Relaxed crystal structures

MnFe2Ga3 (C2/m), relaxed in r2SCAN:
{"group": "C2/m", "cell": {"a": 8.403, "b": 3.758, "c": 5.302, "beta": 108.35}, "sites": [["Mn", "2a", 0, 0, 0], ["Fe", "4i", 0.3268, 0, 0.6611], ["Ga", "2c", 0, 0, 0.5], ["Ga", "4i", 0.3362, 0, 0.1673]]}

MnFe2Co3 (P4/mmm), relaxed in revTPSS:
{"group": "P4/mmm", "cell": {"a": 2.816, "c": 8.463}, "sites": [["Mn", "1a", 0, 0, 0], ["Fe", "2g", 0, 0, 0.3337], ["Co", "1d", 0.5, 0.5, 0.5], ["Co", "2h", 0.5, 0.5, 0.1731]]}
